Relaxed structures: P63/mmc TaS2(0001) on Cmcm Hf3AlN(010)

6 cells of TaS2(0001) on 2 of Hf3AlN(010), with [11-20] along [100]; the film is strained by +2.4% and −0.8% in the plane and −0.8% along its normal. The learned potential PET-MAD placed the film on the substrate, for up to three pairs of terminations. DFT then relaxed up to 6 Å on each side of the interface, with the rest of the substrate held and the rest of the film rigid, and the same atoms of each slab alone.

The interface (12 Al, 36 Hf, 12 N, 24 S and 12 Ta atoms), relaxed in r2SCAN+rVV10:
96
Lattice="3.2948 0 0 0 17.6681 0 0 0 40.32" pbc="T T F"
Al 3.294 6.622 6.845
Al 3.294 15.456 6.845
Al 1.644 2.212 7.091
Al 1.644 11.046 7.091
Hf 1.645 4.839 8.369
Hf 1.644 8.41 8.366
Hf 1.645 13.673 8.369
Hf 1.644 17.244 8.366
Hf 3.293 2.208 9.368
Hf 3.293 11.042 9.368
N 3.291 4.433 9.803
N 3.293 8.813 9.798
N 3.291 13.267 9.803
N 3.293 17.647 9.798
Hf 0.001 6.625 10.339
Hf 0.001 15.459 10.339
Hf 1.646 0.361 11.279
Hf 1.646 4.058 11.28
Hf 1.646 9.195 11.279
Hf 1.646 12.892 11.28
Al 1.647 6.625 12.625
Al 1.647 15.46 12.625
Al 0 2.208 12.696
Al 0 11.043 12.696
Hf 0 4.789 14.036
Hf 0 8.462 14.036
Hf 0 13.623 14.036
Hf 0 17.296 14.036
Hf 1.647 2.208 14.999
Hf 1.647 11.043 14.999
N 1.647 0 15.492
N 1.647 4.417 15.492
N 1.647 8.834 15.492
N 1.647 13.251 15.492
Hf 1.647 6.625 15.984
Hf 1.647 15.46 15.984
Hf 0 0.372 16.948
Hf 0 4.045 16.948
Hf 0 9.206 16.948
Hf 0 12.879 16.948
Al 1.647 11.063 18.235
Al 3.294 15.472 18.243
Al 1.647 2.179 18.331
Al 0 6.614 18.269
Hf 1.647 4.803 19.693
Hf 1.647 8.415 19.682
Hf 1.646 13.745 19.777
Hf 1.646 17.18 19.822
Hf 3.294 11.041 20.382
Hf 3.294 2.2 20.568
N 3.294 4.415 21.165
N 0 8.861 21.163
N 3.293 13.249 21.187
N 3.294 17.624 21.242
Hf 0 6.635 21.669
Hf 3.293 15.426 22.102
Hf 1.646 3.911 22.541
Hf 1.648 9.506 22.451
Hf 1.646 12.499 22.482
Hf 1.646 0.61 22.61
S 3.292 11.272 24.131
S 1.645 14.363 24.14
S 3.292 5.257 24.232
S 1.643 7.988 24.339
S 3.293 17.165 24.314
S 1.645 2.374 24.543
Ta 3.291 9.223 25.757
Ta 1.645 12.271 25.8
Ta 3.292 15.178 25.857
Ta 1.645 0.407 26.023
Ta 1.644 6.205 25.97
Ta 3.292 3.318 26.084
S 1.643 8.282 27.343
S 3.292 11.205 27.284
S 1.645 14.141 27.359
S 3.292 5.324 27.515
S 3.292 17.024 27.498
S 1.645 2.307 27.613
S 3.291 1.317 30.428
S 1.644 4.262 30.428
S 3.291 7.206 30.428
S 1.644 10.151 30.428
S 3.291 13.096 30.428
S 1.644 16.041 30.428
Ta 1.642 0.324 31.964
Ta 3.289 3.268 31.964
Ta 1.642 6.213 31.964
Ta 3.289 9.158 31.964
Ta 1.642 12.102 31.964
Ta 3.289 15.047 31.964
S 3.29 1.317 33.516
S 1.643 4.262 33.516
S 3.29 7.207 33.516
S 1.643 10.151 33.516
S 3.29 13.096 33.516
S 1.643 16.041 33.516

The strained slab of P63/mmc TaS2(0001) alone (24 S and 12 Ta atoms), relaxed in r2SCAN+rVV10:
36
Lattice="3.2948 0 0 0 17.6681 0 0 0 22.4" pbc="T T F"
S 1.636 2.307 6.616
S 3.284 5.252 6.616
S 1.636 8.197 6.617
S 3.283 11.143 6.616
S 1.637 14.088 6.615
S 3.284 17.031 6.617
Ta 1.636 0.364 8.165
Ta 3.283 3.307 8.165
Ta 1.636 6.252 8.165
Ta 3.283 9.198 8.165
Ta 1.635 12.143 8.165
Ta 3.283 15.085 8.165
S 1.636 2.306 9.706
S 3.283 5.251 9.706
S 1.635 8.196 9.705
S 3.283 11.141 9.706
S 1.635 14.085 9.708
S 3.283 17.029 9.706
S 3.282 1.303 12.692
S 1.635 4.248 12.692
S 3.282 7.193 12.692
S 1.635 10.137 12.692
S 3.282 13.082 12.692
S 1.635 16.027 12.692
Ta 1.632 0.31 14.228
Ta 3.28 3.255 14.228
Ta 1.632 6.199 14.228
Ta 3.28 9.144 14.228
Ta 1.632 12.089 14.228
Ta 3.28 15.033 14.228
S 3.281 1.303 15.78
S 1.634 4.248 15.78
S 3.281 7.193 15.78
S 1.634 10.137 15.78
S 3.281 13.082 15.78
S 1.634 16.027 15.78
